Relaxed surfaces of TiN4Si2 (P-3m1)

Miller indices refer to the conventional cell with roughly a = 2.9 Å, c = 9.7 Å. A slab's termination, or an adsorbate's site, needn't be the most stable one. Unless it was free, the lattice is the bulk crystal's, which may come from another functional.

A (0001) slab (8 N, 4 Si and 2 Ti atoms), relaxed in r2SCAN+rVV10:
14
Lattice="2.9325 0 0 -1.4662 2.5396 0 0 0 30.9638" pbc="T T F"
N 0 1.693 7.345
Si 1.466 0.847 7.836
N 1.466 0.847 9.573
Ti 0 0 10.696
N 0 1.693 11.819
Si 0 1.693 13.556
N 1.466 0.847 14.043
N 0 1.693 16.921
Si 1.466 0.847 17.408
N 1.466 0.847 19.145
Ti 0 0 20.268
N 0 1.693 21.391
Si 0 1.693 23.127
N 1.466 0.847 23.619

A (0001) slab (12 N, 6 Si and 3 Ti atoms), relaxed in r2SCAN+rVV10 with the first 7 atoms held:
21
Lattice="2.9325 0 0 -1.4662 2.5396 0 0 0 40.5337" pbc="T T F"
N 0 1.693 16.92
Si 1.466 0.847 17.407
N 1.466 0.847 19.144
Ti 0 0 20.267
N 0 1.693 21.39
Si 0 1.693 23.127
N 1.466 0.847 23.614
N 0 1.693 7.345
Si 1.466 0.847 7.836
N 1.466 0.847 9.573
Ti 0 0 10.696
N 0 1.693 11.819
Si 0 1.693 13.556
N 1.466 0.847 14.043
N 0 1.693 26.491
Si 1.466 0.847 26.978
N 1.466 0.847 28.715
Ti 0 0 29.838
N 0 1.693 30.96
Si 0 1.693 32.697
N 1.466 0.847 33.188
